Relaxed surfaces of BaNb2CO3 (I4/mmm)

Miller indices refer to the conventional cell with roughly a = 4.3 Å, c = 21.6 Å. A slab's termination, or an adsorbate's site, needn't be the most stable one. Unless it was free, the lattice is the bulk crystal's, which may come from another functional.

A (001) slab (2 Ba, 2 C, 4 Nb and 6 O atoms), relaxed in r2SCAN:
14
Lattice="4.2808 0 0 0 4.2808 0 0 0 24.1561" pbc="T T F"
O 0 0 7.928
Ba 2.14 2.14 8.172
Nb 0 0 9.886
O 2.14 0 9.866
O 0 2.14 9.866
C 0 0 12.078
Nb 2.14 0 12.078
Nb 0 2.14 12.078
C 2.14 2.14 12.078
Nb 0 0 14.27
O 2.14 0 14.29
O 0 2.14 14.29
Ba 2.14 2.14 15.984
O 0 0 16.228

A (001) slab with Ba4O4 beyond the crystal's formula (8 Ba, 4 C, 8 Nb and 16 O atoms), relaxed in r2SCAN:
36
Lattice="6.054 0 0 0 6.054 0 0 0 29.4394" pbc="T T F"
Ba 0.154 0.204 8.013
Ba 3.181 2.823 8.013
O 2.645 0.402 8.219
O 5.672 2.625 8.219
O 3.018 3.068 10.536
O 6.045 6.013 10.536
Ba 3.02 0 10.74
Ba 6.047 3.027 10.74
O 1.513 1.511 12.517
O 4.54 1.516 12.517
O 1.515 4.544 12.531
O 4.542 4.537 12.531
Nb 3.026 3.032 12.554
Nb 6.053 6.049 12.554
C 0 0 14.72
C 3.027 0.001 14.72
Nb 1.513 1.513 14.72
Nb 4.54 1.513 14.72
C 0 3.026 14.72
C 3.027 3.027 14.72
Nb 1.513 4.54 14.72
Nb 4.54 4.54 14.72
O 1.514 1.516 16.922
O 4.541 1.511 16.922
Nb 3.028 3.032 16.886
O 1.512 4.537 16.909
O 4.539 4.544 16.909
Nb 0.001 6.049 16.886
Ba 3.034 0 18.699
Ba 0.007 3.027 18.699
O 3.036 3.068 18.904
O 0.009 6.013 18.904
O 3.409 0.402 21.221
O 0.382 2.625 21.221
Ba 5.9 0.204 21.426
Ba 2.873 2.823 21.426
